Relaxed point defects in Cd4Se3S (Pmn21)

Each is one defect in a periodic cell, named by the atoms that it adds and removes. Nearby atoms may have rearranged, and its site needn't be the most stable one. Unless it was free, the lattice is the bulk crystal's, which may come from another functional.

N in place of one S atom (Cd24NS5Se18, charge +1, atomic moments summing to 1.4 μB), loosely relaxed in r2SCAN+rVV10:
48
Lattice="0 7.3994 -6.9657 8.5442 0 -6.9657 -8.5442 -7.3994 -6.9657" pbc="T T T"
Cd 0.006 -1.247 -17.553
Cd 2.17 2.446 -17.387
Se -2.116 -2.427 -16.488
Se -0.002 1.189 -16.501
Cd 4.268 1.226 -14.026
Cd -4.294 1.283 -14.014
Cd -0.005 -6.235 -13.907
Cd 6.459 4.945 -13.925
Cd -1.804 -2.286 -13.812
Cd 1.789 -2.27 -13.833
Cd 0.018 0.799 -13.84
Se -2.117 -4.867 -13.073
N -0.006 -1.261 -13.075
Se -4.199 -1.207 -13.095
Se -2.057 2.379 -13.119
Se 2.075 2.394 -13.125
Cd -0.011 -1.239 -10.901
Cd 4.269 -1.156 -10.474
Cd -2.169 2.426 -10.467
Cd 2.203 2.431 -10.47
Cd -6.362 -4.923 -10.424
Cd -2.173 -4.949 -10.416
Cd -4.288 -1.149 -10.442
Cd 6.369 2.482 -10.418
Cd 4.309 6.263 -10.437
Se 2.069 -2.411 -9.657
Se 0.013 1.15 -9.657
S -4.278 -6.131 -9.599
Se -2.091 -2.41 -9.647
S 4.284 1.242 -9.615
S -4.274 1.261 -9.612
Se -2.144 4.929 -9.614
Se 2.156 4.933 -9.62
Se -6.421 -2.43 -9.529
Cd 4.285 1.269 -7.067
Cd -2.096 -2.479 -6.995
Cd 2.045 -2.465 -7
Cd 0.003 1.121 -7.001
Cd 2.132 4.964 -6.969
Se -4.334 -1.275 -6.161
S 0.021 6.149 -6.153
Se -6.44 -4.851 -6.113
S -0.023 -1.269 -6.129
Se 4.258 -1.226 -6.133
Se -2.121 2.436 -6.113
Se 2.125 2.46 -6.114
Cd 0.011 -1.24 -3.587
Se 0 1.218 -2.627

N in place of one S atom (Cd24NS5Se18, charge +3), loosely relaxed in r2SCAN+rVV10:
48
Lattice="0 7.3994 -6.9657 8.5442 0 -6.9657 -8.5442 -7.3994 -6.9657" pbc="T T T"
Cd 0.113 -0.78 -17.734
Cd 2.204 2.49 -17.452
Se -0.042 1.471 -16.548
Se -0.159 -2.436 -15.593
Cd -0.017 -6.252 -14.006
N -0.05 -1.522 -13.972
Cd -0.067 0.725 -14.007
Cd 4.195 1.241 -13.99
Cd -4.267 1.303 -14.019
Cd 6.466 4.959 -13.925
Cd 1.985 -2.361 -13.337
Se -2.171 -4.98 -13.194
Se 1.946 2.293 -13.188
Cd -1.934 -2.383 -13.093
Se -4.262 -1.21 -13.139
Se -2.04 2.31 -13.13
Cd 3.742 6.49 -10.717
Cd -2.293 -5.058 -10.58
Cd -4.389 -0.871 -10.555
Cd 6.344 1.923 -10.599
Cd 2.133 2.409 -10.602
Cd -2.254 2.532 -10.517
Cd -6.36 -4.896 -10.447
Cd 4.248 -1.075 -10.387
Cd -0.214 -1.195 -9.858
Se -2.447 -2.502 -9.728
Se 2.053 -2.39 -9.723
S -4.323 -6.162 -9.597
Se -0.076 1.338 -9.599
S 4.181 1.328 -9.596
S -4.301 1.377 -9.557
Se 2.079 4.87 -9.64
Se -2.193 4.993 -9.59
Se -6.363 -2.459 -9.352
Cd 4.169 1.237 -7.072
Cd -2.178 -2.597 -7.005
Cd 1.985 -2.598 -7.044
Cd 2.117 4.898 -7.006
Cd -0.05 1.145 -6.948
S -0.085 -1.312 -6.264
Se 4.189 -1.288 -6.251
S 0.032 6.137 -6.188
Se -6.455 -4.97 -6.14
Se -4.253 -1.22 -6.067
Se 2.076 2.448 -6.09
Se -2.189 2.466 -6.138
Cd -0.054 -1.34 -3.71
Se 0.057 1.149 -2.703

N in place of one S atom (Cd24NS5Se18, atomic moments summing to 0.7 μB), loosely relaxed in r2SCAN+rVV10:
48
Lattice="0 7.3994 -6.9657 8.5442 0 -6.9657 -8.5442 -7.3994 -6.9657" pbc="T T T"
Cd -0.009 -1.247 -17.556
Cd 2.166 2.443 -17.385
Se -2.116 -2.435 -16.485
Se 0.001 1.184 -16.497
Cd 4.279 1.228 -14.025
Cd -4.28 1.272 -14.007
Cd 0.011 -6.245 -13.904
Cd 1.787 -2.275 -13.859
Cd 6.46 4.946 -13.937
Cd -1.78 -2.325 -13.801
Cd 0.061 0.789 -13.825
Se -2.11 -4.894 -13.07
N -0.009 -1.266 -13.081
Se -4.188 -1.219 -13.099
Se -2.045 2.376 -13.126
Se 2.089 2.408 -13.132
Cd -0.007 -1.246 -10.904
Cd 4.264 -1.149 -10.485
Cd -2.162 2.42 -10.476
Cd 2.196 2.433 -10.477
Cd -2.174 -4.953 -10.41
Cd -6.362 -4.932 -10.427
Cd -4.281 -1.153 -10.446
Cd 6.366 2.481 -10.422
Cd 4.307 6.254 -10.435
Se 2.075 -2.411 -9.663
Se 0.016 1.15 -9.662
S -4.278 -6.139 -9.594
Se -6.421 -2.431 -9.552
Se -2.09 -2.417 -9.649
S 4.281 1.246 -9.616
S -4.269 1.26 -9.615
Se -2.153 4.929 -9.627
Se 2.155 4.936 -9.618
Cd 4.298 1.263 -7.066
Cd -2.093 -2.485 -7
Cd 2.051 -2.46 -7.002
Cd 0.007 1.121 -7.011
Cd 2.147 4.95 -6.968
Se -4.339 -1.278 -6.173
S 0.028 6.135 -6.158
Se -6.43 -4.855 -6.115
S -0.025 -1.268 -6.13
Se 4.26 -1.23 -6.133
Se -2.113 2.44 -6.116
Se 2.127 2.445 -6.116
Cd 0.008 -1.246 -3.587
Se -0.001 1.216 -2.626

N in place of one S atom (Cd24NS5Se18, charge +2, atomic moments summing to 0.7 μB), loosely relaxed in r2SCAN+rVV10:
48
Lattice="0 7.3994 -6.9657 8.5442 0 -6.9657 -8.5442 -7.3994 -6.9657" pbc="T T T"
Cd 0.014 -1.241 -17.575
Cd 2.167 2.343 -17.368
Se -2.137 -2.467 -16.615
Se 0.002 1.133 -16.474
Cd -2.669 -2.713 -14.108
Cd 1.701 -2.73 -14.095
Cd -4.272 1.269 -14.101
Cd 4.12 1.548 -14.147
Cd 0.013 -6.361 -14.024
Cd 6.421 4.852 -14.017
Cd 0.286 0.911 -13.858
Se -1.993 2.212 -13.167
Se -2.034 -4.968 -13.059
Se -4.37 -1.153 -12.998
Se 2.066 2.681 -12.996
N 1.255 -0.861 -12.82
Se 3.108 -0.696 -12.758
Cd 0.321 -1.224 -10.766
Cd -6.364 -5.008 -10.531
Cd -2.171 2.425 -10.522
Cd 6.334 2.418 -10.497
Cd 4.275 6.284 -10.455
Cd -2.146 -4.995 -10.417
Cd 2.21 2.511 -10.358
Cd -4.198 -1.212 -10.336
Cd 4.124 -1.171 -10.202
Se -1.924 -2.423 -9.824
Se 0.017 1.185 -9.711
Se -2.215 4.923 -9.705
S -4.269 -6.114 -9.642
Se -6.408 -2.494 -9.649
S -4.243 1.213 -9.648
S 4.273 1.27 -9.572
Se 2.147 5.013 -9.567
Se 2.096 -2.609 -9.433
Cd -1.407 -2.92 -7.323
Cd -0.019 1.128 -7.084
Cd 4.314 1.274 -7.036
Cd 2.018 4.958 -6.932
Cd 2.088 -2.222 -6.816
Se -2.168 2.36 -6.169
Se 2.108 2.431 -6.188
S -0.091 6.093 -6.152
Se -6.444 -5.026 -6.079
S -0.106 -1.205 -6.093
Se 4.357 -1.179 -6.119
Cd -0.028 -1.261 -3.549
Se -0.016 1.228 -2.696

N in place of one S atom (Cd48NS11Se36, charge -1), relaxed in r2SCAN+rVV10:
96
Lattice="8.5442 7.3994 -6.9657 -8.5442 7.3994 -6.9657 0 14.7988 6.9657" pbc="T T T"
Cd -0.004 20.941 -10.926
Cd 0.006 13.553 -10.556
Se 0.002 23.335 -9.657
Se -2.143 12.346 -9.604
Se 2.156 12.351 -9.598
Se 0.002 16.018 -9.614
Cd -4.305 8.696 -7.055
Cd 4.309 8.697 -7.054
Cd -4.306 16.031 -7.052
Cd 4.304 16.043 -7.053
Cd 0.005 8.55 -6.956
Cd 0 15.946 -6.97
Cd -2.073 19.76 -7.011
Cd 2.07 19.764 -7.021
Cd 0.001 23.326 -7.027
Cd -2.117 12.37 -6.947
Cd 2.134 12.377 -6.941
Se -4.344 13.554 -6.157
Se 4.351 13.565 -6.152
Se -6.431 9.937 -6.141
Se -2.124 9.858 -6.107
Se 2.13 9.862 -6.106
Se 6.431 9.944 -6.139
S 0.004 13.542 -6.139
Se -2.138 17.261 -6.137
Se 2.134 17.267 -6.138
S -0.001 20.949 -6.127
Se -2.117 24.652 -6.129
Se 2.121 24.65 -6.131
S 0.002 28.358 -6.133
Cd 0.003 6.148 -3.57
Cd 0 13.536 -3.595
Cd 0.003 20.947 -3.596
Cd -4.23 6.255 -3.453
Cd 4.239 6.25 -3.451
Cd -6.351 9.872 -3.497
Cd 6.353 9.871 -3.495
Cd -4.306 13.642 -3.523
Cd 4.305 13.648 -3.51
Cd -6.379 17.215 -3.515
Cd -2.199 17.236 -3.493
Cd 2.202 17.241 -3.493
Cd 6.386 17.218 -3.512
Cd -4.275 21.056 -3.493
Cd 4.281 21.058 -3.496
Cd -2.19 24.641 -3.479
Cd 2.2 24.647 -3.478
Cd -2.164 9.821 -3.447
Cd 2.171 9.822 -3.445
Se -6.466 12.382 -2.685
Se 6.466 12.38 -2.678
S -4.28 16.043 -2.656
Se 0.003 16.014 -2.65
Se -2.128 4.955 -2.552
Se 2.13 4.957 -2.553
Se 0.003 8.596 -2.567
S -4.282 8.659 -2.637
S 4.284 8.656 -2.636
Se -2.16 12.351 -2.65
Se 2.158 12.352 -2.643
S 4.282 16.051 -2.65
Se -6.396 19.726 -2.646
Se -2.144 19.742 -2.636
Se 2.149 19.746 -2.634
Se 6.401 19.73 -2.646
Se 0.006 23.413 -2.641
S -4.277 23.45 -2.64
S 4.282 23.451 -2.639
Cd -4.272 16.045 -0.119
Cd 4.273 16.049 -0.112
Cd -0.002 1.183 0.032
Cd -2.07 12.313 0.001
Cd 2.069 12.306 0.008
Cd 0 15.949 0.003
Cd -6.457 19.765 0.002
Cd -2.087 19.77 0.014
Cd 2.091 19.769 0.015
Cd 6.459 19.766 0.003
Cd -1.775 5.133 0.131
Cd 1.772 5.13 0.133
Cd -0.003 8.189 0.115
N 0 6.151 0.84
Se -2.061 9.812 0.819
Se 2.061 9.801 0.819
Se -4.269 13.571 0.822
S 0.001 13.551 0.835
Se 4.266 13.572 0.825
S 0.002 20.952 0.842
Se -2.138 17.263 0.858
Se 2.135 17.263 0.861
Se -4.275 21.01 0.852
Se 4.277 21.01 0.854
Cd 0.003 13.55 3.378
Cd -2.179 17.285 3.52
Cd 2.184 17.286 3.524
Se 0.002 16.01 4.336

Ge in place of one Se atom (Cd24GeS6Se17), relaxed in r2SCAN+rVV10:
48
Lattice="0 7.3994 -6.9657 8.5442 0 -6.9657 -8.5442 -7.3994 -6.9657" pbc="T T T"
Cd -0.666 -0.856 -17.788
Cd 2.372 2.404 -17.612
Se -2.247 -2.502 -16.495
Se 1.718 -1.494 -16.539
Ge 0.715 0.928 -16.314
Cd 4.242 1.293 -14.093
Cd 0.03 -6.178 -13.995
Cd 1.94 -2.247 -13.985
Cd -4.23 1.251 -14.009
Cd 6.354 4.965 -14.026
Cd -0.019 1.065 -13.858
Cd -2.137 -2.453 -13.837
Se -2.098 2.453 -13.055
Se -2.098 -4.967 -13.03
Se -4.317 -1.197 -13.008
Se 2.149 2.447 -12.992
S -0.121 -1.287 -12.887
Cd -6.257 -5.373 -10.618
Cd 4.167 -1.128 -10.535
Cd 6.331 2.474 -10.535
Cd -1.774 -5.514 -10.404
Cd -0.15 -1.42 -10.362
Cd 2.273 2.437 -10.381
Cd -1.972 2.477 -10.423
Cd 4.16 6.173 -10.375
Cd -4.258 -1.126 -10.342
Se -2.219 4.993 -9.681
S -4.17 -6.196 -9.596
Se -2.276 -2.826 -9.649
Se 2.132 -2.526 -9.62
Se 0.107 1.117 -9.595
S 4.34 1.222 -9.587
S -4.041 1.301 -9.643
Se 2.006 4.934 -9.542
Cd 4.346 1.209 -7.058
Cd -2.126 -2.481 -7.028
Cd 2.06 -2.506 -6.98
Cd 0.001 1.131 -6.973
Cd 2.042 5.033 -6.891
Se -6.375 -4.802 -6.33
S -0.112 6.195 -6.273
S -0.032 -1.275 -6.173
Se -4.297 -1.196 -6.204
Se -2.12 2.478 -6.181
Se 2.165 2.477 -6.184
Se 4.21 -1.232 -6.07
Cd -0.072 -1.228 -3.638
Se 0.003 1.277 -2.713

Ge in place of one Se atom (Cd24GeS6Se17, charge +2), relaxed in r2SCAN+rVV10:
48
Lattice="0 7.3994 -6.9657 8.5442 0 -6.9657 -8.5442 -7.3994 -6.9657" pbc="T T T"
Cd -0.063 -1.287 -17.539
Cd 2.116 2.393 -16.698
Se -2.224 -2.42 -16.596
Se -0.148 1.182 -16.566
Cd -0.494 -6.435 -14.084
Cd 2.144 -3.056 -14.05
Cd -2.238 -2.298 -13.968
Cd 4.252 1.255 -14.044
Cd 0.014 0.825 -13.948
Cd 6.452 4.867 -13.916
S 0.094 -1.571 -13.2
Se -4.379 -0.897 -13.194
Se 2.026 2.369 -13.177
Se -2.227 -4.822 -13.066
Se -2.246 2.423 -13.138
Cd -0.05 -1.359 -10.693
Cd -6.377 -4.926 -10.605
Cd -4.362 -1.173 -10.577
Cd 2.176 2.46 -10.498
Cd 6.349 2.49 -10.453
Cd 4.204 6.27 -10.5
Cd -2.323 -4.919 -10.417
Cd 4.335 -1.033 -10.372
Cd -2.068 2.399 -10.418
Se -2.22 -2.414 -9.657
Se 2.138 -2.416 -9.652
Se 0.052 1.098 -9.704
Se 2.095 4.942 -9.667
S -4.391 -6.138 -9.633
Se -6.454 -2.471 -9.645
S -4.244 1.2 -9.619
S 4.258 1.324 -9.608
Se -2.149 4.917 -9.603
Cd -4.772 -5.753 -7.164
Cd -0.005 1.101 -7.062
Cd 4.209 1.268 -7.058
Cd -1.971 -2.436 -7.049
Cd 2.098 -2.448 -6.968
Cd 2.122 5.036 -7.032
Se 4.284 -1.224 -6.178
Se 2.057 2.514 -6.241
Se -4.301 -1.375 -6.108
S 0.032 -1.257 -6.14
Se -2.139 2.361 -6.133
S -0.022 6.138 -6.143
Ge -4.461 -3.796 -5.109
Cd -0.034 -1.234 -3.604
Se -0.004 1.25 -2.672

Ge in place of one Se atom (Cd24GeS6Se17, charge +4), relaxed in r2SCAN+rVV10:
48
Lattice="0 7.3994 -6.9657 8.5442 0 -6.9657 -8.5442 -7.3994 -6.9657" pbc="T T T"
Cd -0.079 -1.276 -17.644
Se -2.255 -2.358 -16.695
Se -0.21 1.129 -16.51
Cd 2.044 2.286 -16.451
Cd -3.91 0.882 -14.291
Cd -0.525 -6.609 -14.225
Cd -2.209 -2.504 -14.099
Cd 1.957 -1.863 -14.139
Cd 4.352 1.193 -14.017
Cd 6.328 4.815 -13.974
Cd -0.187 1.089 -13.85
Se 2.082 2.343 -13.286
Se -2.087 -4.922 -13.111
Se -4.404 -1.333 -13.148
S -0.186 -1.313 -13.082
Se -2.3 2.455 -12.955
Cd -0.043 -1.344 -10.576
Cd 2.222 2.589 -10.635
Cd 4.157 6.277 -10.647
Cd -2.253 -4.902 -10.507
Cd -4.352 -1.17 -10.545
Cd 6.395 2.571 -10.542
Cd -6.405 -4.956 -10.404
Cd -1.916 2.108 -10.263
Cd 4.187 -0.735 -10.202
Se -2.363 4.817 -9.814
Se 2.013 5.019 -9.757
S -4.31 -6.15 -9.709
Se 2.196 -2.494 -9.718
Se -6.481 -2.429 -9.658
Se -2.227 -2.43 -9.668
Se 0.296 1.083 -9.613
S -4.237 1.21 -9.616
S 4.273 1.573 -9.552
Cd -2.104 -2.506 -7.099
Cd 1.976 4.87 -7.15
Cd 2.081 -2.465 -6.99
Cd 0.099 1.055 -6.972
Cd 4.215 1.389 -6.997
S -0.054 -1.36 -6.269
Se 4.239 -1.179 -6.315
Se -2.072 2.347 -6.203
S -0.101 6.006 -6.237
Se 2.069 2.488 -6.06
Se -4.31 -1.348 -5.973
Ge -4.25 -3.521 -4.413
Cd -0.134 -1.275 -3.771
Se -0.073 1.169 -2.782

Ge in place of one Se atom (Cd24GeS6Se17, charge +1, atomic moments summing to 0.5 μB), relaxed in r2SCAN+rVV10:
48
Lattice="0 7.3994 -6.9657 8.5442 0 -6.9657 -8.5442 -7.3994 -6.9657" pbc="T T T"
Cd -0.697 -0.889 -17.778
Cd 2.524 2.531 -17.55
Se -2.267 -2.519 -16.495
Se 1.708 -1.468 -16.53
Ge 0.745 0.884 -16.302
Cd 4.286 1.263 -14.068
Cd 0.009 -6.202 -14.012
Cd 1.97 -2.29 -13.959
Cd -4.268 1.228 -14.012
Cd 6.351 4.958 -14.03
Cd -2.172 -2.464 -13.847
Cd 0.074 1.148 -13.649
Se -2.111 2.454 -13.116
Se -2.091 -4.969 -13.028
S -0.121 -1.269 -12.974
Se -4.34 -1.21 -13.01
Se 2.221 2.495 -12.995
Cd -6.251 -5.418 -10.656
Cd 4.176 -1.121 -10.535
Cd -1.993 2.493 -10.465
Cd 6.338 2.458 -10.542
Cd -1.811 -5.504 -10.418
Cd -0.189 -1.392 -10.433
Cd -4.251 -1.154 -10.364
Cd 2.253 2.43 -10.353
Cd 4.143 6.155 -10.373
Se -2.271 -2.824 -9.672
Se -2.232 4.985 -9.684
S -4.173 -6.21 -9.59
Se 2.089 -2.473 -9.617
Se 0.07 1.12 -9.625
S 4.333 1.222 -9.597
S -4.04 1.273 -9.63
Se 1.988 4.927 -9.545
Cd -2.106 -2.46 -7.06
Cd 4.352 1.206 -7.068
Cd 2.06 -2.444 -6.971
Cd 0.003 1.13 -6.99
Cd 2.019 5.017 -6.896
S -0.124 6.191 -6.253
Se -6.405 -4.842 -6.239
S -0.042 -1.266 -6.169
Se -4.292 -1.222 -6.205
Se -2.105 2.476 -6.184
Se 2.168 2.465 -6.207
Se 4.224 -1.225 -6.065
Cd -0.083 -1.227 -3.632
Se 0.012 1.277 -2.714

Ge in place of one Se atom (Cd24GeS6Se17, charge +3, atomic moments summing to 0.5 μB), relaxed in r2SCAN+rVV10:
48
Lattice="0 7.3994 -6.9657 8.5442 0 -6.9657 -8.5442 -7.3994 -6.9657" pbc="T T T"
Cd 0.011 -1.304 -17.511
Se -2.197 -2.408 -16.647
Se -0.235 1.139 -16.533
Cd 1.996 2.345 -16.381
Cd -3.97 0.909 -14.341
Cd -0.462 -6.603 -14.159
Cd -2.194 -2.468 -14.038
Cd 1.969 -2.28 -13.996
Cd 4.306 1.279 -13.984
Cd -0.22 1.088 -13.87
Cd 6.54 4.814 -13.916
Se 2.028 2.402 -13.275
Se -2.127 -4.935 -13.141
Se -4.368 -1.277 -13.08
S -0.133 -1.304 -13.104
Se -2.328 2.458 -13.057
Cd 4.255 6.227 -10.678
Cd -0.09 -1.245 -10.588
Cd 2.106 2.487 -10.576
Cd -6.425 -4.955 -10.482
Cd -2.283 -4.904 -10.531
Cd -4.308 -1.158 -10.448
Cd -2.269 2.431 -10.389
Cd 6.322 2.495 -10.442
Cd 4.51 -0.96 -10.177
Se 2.198 -2.448 -9.867
S -4.34 -6.184 -9.772
Se -0.036 1.218 -9.719
Se 2.152 4.963 -9.741
Se -6.404 -2.489 -9.579
Se -2.187 -2.457 -9.625
S -4.334 1.206 -9.555
S 4.186 1.403 -9.612
Se -2.032 4.922 -9.598
Cd 0.021 1.095 -7.092
Cd 4.197 1.332 -7.063
Cd 2.059 4.89 -7.128
Cd -2.035 -2.481 -7.03
Cd 2.158 -2.433 -7.01
S 0.043 -1.304 -6.274
Se 4.348 -1.221 -6.34
Se -2.089 2.345 -6.108
Se 2.048 2.456 -6.137
S 0.046 6.063 -6.106
Se -4.207 -1.265 -5.956
Ge -5.068 -3.494 -5.006
Cd 0.039 -1.252 -3.745
Se -0.052 1.19 -2.726

Sb in place of one Se atom (Cd24S6SbSe17, charge +1, atomic moments summing to 1.1 μB), relaxed in r2SCAN+rVV10:
48
Lattice="0 7.3994 -6.9657 8.5442 0 -6.9657 -8.5442 -7.3994 -6.9657" pbc="T T T"
Cd -0.003 -1.225 -17.528
Cd 2.201 2.552 -17.24
Se -2.125 -2.436 -16.564
Se 0.02 1.214 -16.527
Cd -4.189 1.109 -14.207
Cd -0.074 -6.405 -14.101
Cd 2.071 -2.196 -14.01
Cd 4.251 1.253 -13.997
Cd -2.08 -2.469 -13.937
Cd -0.045 1.165 -13.889
Cd 6.452 4.899 -13.948
Se -2.061 -4.967 -13.113
Se -4.285 -1.258 -13.083
S -0.039 -1.242 -13.056
Se -2.212 2.43 -13.062
Se 2.105 2.441 -13.058
Cd -6.327 -4.969 -10.468
Cd -2.118 -4.944 -10.467
Cd 0.008 -1.222 -10.507
Cd 6.34 2.48 -10.455
Cd 4.292 6.223 -10.489
Cd -4.252 -1.114 -10.439
Cd 4.283 -1.11 -10.4
Cd -2.21 2.448 -10.405
Cd 2.194 2.457 -10.416
S -4.221 -6.16 -9.729
Se -6.397 -2.455 -9.641
Se -2.145 -2.453 -9.618
Se -0.01 1.247 -9.606
S -4.283 1.253 -9.558
S 4.282 1.284 -9.596
Se -2.142 4.954 -9.612
Se 2.152 4.965 -9.614
Se 2.145 -2.354 -9.504
Cd 4.291 1.236 -7.065
Cd -2.086 -2.482 -6.985
Cd 0.005 1.109 -6.972
Cd 2.077 4.908 -6.986
Cd 2.081 -2.439 -6.881
Sb -6.4 -4.941 -6.08
S -0.031 -1.277 -6.136
Se -4.248 -1.23 -6.088
Se 4.302 -1.23 -6.144
Se -2.123 2.417 -6.121
Se 2.141 2.422 -6.136
S -0.003 6.094 -6.132
Cd 0.005 -1.279 -3.615
Se -0.006 1.214 -2.754

Sb in place of one Se atom (Cd24S6SbSe17, charge +3), relaxed in r2SCAN+rVV10:
48
Lattice="0 7.3994 -6.9657 8.5442 0 -6.9657 -8.5442 -7.3994 -6.9657" pbc="T T T"
Cd 0.083 -1.277 -17.65
Se 0.125 1.403 -17.252
Se -2.053 -2.32 -16.53
Cd 2.294 2.528 -16.231
Cd -3.912 1.013 -14.225
Cd 6.415 4.701 -13.992
Cd -2.278 -2.232 -13.914
Cd 1.908 -2.099 -13.921
Cd 4.468 1.006 -13.856
Se 2.272 2.513 -13.291
Cd -0.039 1.392 -13.174
Se -1.999 -4.758 -13.145
S -0.178 -1.075 -13.065
Se -4.523 -1.166 -13.042
Se -2.309 2.573 -12.983
Sb 0.594 -4.808 -12.593
Cd -6.366 -4.934 -10.501
Cd -2.362 -4.791 -10.475
Cd -0.013 -1.238 -10.516
Cd 2.299 2.498 -10.533
Cd 4.37 6.254 -10.529
Cd -4.371 -1.127 -10.399
Cd 4.358 -1.107 -10.375
Cd 6.449 2.586 -10.389
Cd -2.215 2.484 -10.302
Se 2.205 4.987 -9.756
S -4.281 -6.148 -9.672
Se 0.078 1.292 -9.729
S 4.366 1.323 -9.705
Se -2.189 -2.367 -9.623
Se 2.164 -2.319 -9.579
Se -2.077 4.984 -9.618
Se -6.446 -2.488 -9.516
S -4.185 1.185 -9.438
Cd -8.155 -6.95 -7.313
Cd 4.439 1.112 -7.22
Cd 2.131 4.692 -7.169
Cd 0.157 1.167 -7.06
Cd -2.101 -2.396 -7.024
Cd 2.124 -2.24 -6.929
Se 4.415 -1.253 -6.164
S -0.036 -1.23 -6.229
Se 2.367 2.315 -6.155
S 0.033 5.707 -6.186
Se -4.341 -1.423 -6.019
Se -1.998 2.302 -6.05
Cd 0.026 -1.287 -3.732
Se 0.039 1.167 -2.782

Sb in place of one Se atom (Cd24S6SbSe17, charge +2, atomic moments summing to 0.5 μB), relaxed in r2SCAN+rVV10:
48
Lattice="0 7.3994 -6.9657 8.5442 0 -6.9657 -8.5442 -7.3994 -6.9657" pbc="T T T"
Cd -0.341 -1.709 -17.896
Cd 2.45 2.535 -17.619
Se -2.27 -2.533 -16.481
Sb 0.595 0.77 -16.43
Cd 4.298 1.291 -14.053
Cd 6.361 4.912 -14.085
Cd -4.214 1.207 -13.981
Cd 0.087 -6.259 -13.879
Cd -2.106 -2.477 -13.842
Cd 2.005 -2.316 -13.829
Cd -0.063 1.038 -13.711
Se -2.11 -5.022 -13.125
Se -4.299 -1.248 -13.052
Se 2.122 2.415 -13.101
Se -2.122 2.456 -13.061
S -0.098 -1.337 -12.89
Cd -6.361 -5.456 -10.567
Cd -2.558 -4.736 -10.63
Cd 4.173 -1.111 -10.492
Cd -4.178 -0.956 -10.452
Cd 6.295 2.407 -10.509
Cd 2.234 2.465 -10.472
Cd 4.237 6.188 -10.509
Cd -0.047 -1.283 -10.378
Cd -1.989 2.524 -10.425
S -4.224 -6.226 -9.566
Se 2.123 -2.497 -9.586
Se 0.094 1.212 -9.583
S 4.263 1.247 -9.61
S -4.082 1.394 -9.612
Se 2.097 4.959 -9.634
Se -2.24 -2.467 -9.49
Se -6.646 -1.541 -9.46
Cd 4.255 1.185 -7.103
Cd 0.011 1.14 -6.967
Cd 2.117 4.941 -7.02
Cd 2.049 -2.49 -6.949
Cd -2.099 -2.433 -6.83
Se -6.351 -4.861 -6.299
S -0.041 6.086 -6.338
Se -4.296 -1.172 -6.152
Se 4.248 -1.255 -6.15
S 0.009 -1.238 -6.123
Se -2.094 2.477 -6.142
Se 2.16 2.464 -6.113
Cd -0.027 -1.199 -3.593
Se -2.196 -2.371 -2.748
Se -0.059 1.271 -2.589

Sb in place of one Se atom (Cd48S12SbSe35, charge -1), relaxed in r2SCAN+rVV10:
96
Lattice="8.5442 7.3994 -6.9657 -8.5442 7.3994 -6.9657 0 14.7988 6.9657" pbc="T T T"
Cd 0.002 13.536 -10.616
Cd 0.003 20.903 -10.555
Se -2.139 12.289 -9.632
Se 2.146 12.29 -9.631
Sb 0.005 16.031 -9.62
Se 0.005 23.391 -9.634
Cd -4.269 8.651 -7.098
Cd 4.271 8.652 -7.098
Cd -4.229 16.08 -7.103
Cd 4.23 16.079 -7.105
Cd 0.001 8.55 -6.989
Cd -6.45 12.383 -6.995
Cd -2.055 12.378 -7.001
Cd 2.056 12.376 -7
Cd 6.449 12.383 -6.992
Cd -2.074 19.714 -7.011
Cd 2.072 19.712 -7.01
Cd 0 23.317 -6.997
Cd 0 15.901 -6.932
Se -6.385 9.89 -6.175
Se 6.386 9.89 -6.171
Se -4.251 13.61 -6.161
Se 4.251 13.61 -6.161
S 0 20.927 -6.159
S 0.001 28.31 -6.207
Se -2.127 9.865 -6.149
Se 2.129 9.865 -6.149
Se -2.127 17.266 -6.063
Se 2.128 17.264 -6.062
Se -2.117 24.643 -6.139
Se 2.119 24.642 -6.14
S 0.001 13.509 -6.047
Cd 0.003 6.155 -3.597
Cd 0.004 20.949 -3.626
Cd -4.319 6.283 -3.47
Cd 4.328 6.289 -3.471
Cd -6.312 9.876 -3.508
Cd -2.154 9.864 -3.506
Cd 2.159 9.865 -3.506
Cd 6.319 9.877 -3.503
Cd 0.004 13.54 -3.525
Cd -4.236 13.717 -3.521
Cd 4.242 13.719 -3.521
Cd -6.356 17.228 -3.492
Cd 6.366 17.226 -3.492
Cd -4.271 21.031 -3.506
Cd 4.279 21.031 -3.506
Cd -2.207 24.602 -3.496
Cd 2.218 24.605 -3.497
Cd -2.187 17.282 -3.436
Cd 2.198 17.286 -3.436
Se -2.156 4.966 -2.67
Se 2.165 4.968 -2.672
S -4.212 8.674 -2.664
S 4.219 8.677 -2.663
Se -6.343 12.401 -2.673
Se 6.349 12.403 -2.674
Se -6.402 19.731 -2.667
Se 6.409 19.73 -2.668
S -4.288 23.417 -2.669
Se 0.006 23.406 -2.67
S 4.298 23.417 -2.669
Se 0.003 8.615 -2.637
Se -2.157 12.352 -2.617
Se 2.165 12.353 -2.617
Se 0.006 16.029 -2.63
S -4.262 16.083 -2.622
S 4.273 16.084 -2.621
Se -2.13 19.777 -2.61
Se 2.139 19.779 -2.608
Cd -4.272 16.039 -0.088
Cd 4.273 16.04 -0.087
Cd 0 8.534 0.009
Cd -2.089 12.347 0.028
Cd 2.088 12.347 0.028
Cd 0 15.945 0.007
Cd -6.451 19.742 -0.026
Cd 6.452 19.743 -0.027
Cd -2.098 19.765 0.037
Cd 2.099 19.765 0.039
Cd 0 1.155 0.081
S 0 6.141 0.831
Se -2.139 9.839 0.836
Se 2.138 9.839 0.836
Se -4.292 13.569 0.826
S 0 13.552 0.846
Se 4.291 13.569 0.825
Se -4.292 20.995 0.844
S 0 20.958 0.833
Se 4.294 20.996 0.843
Se -2.129 17.256 0.86
Se 2.129 17.256 0.861
Cd 0.003 13.578 3.387
Cd -2.166 17.248 3.511
Cd 2.176 17.25 3.512
Se 0.005 16.018 4.369
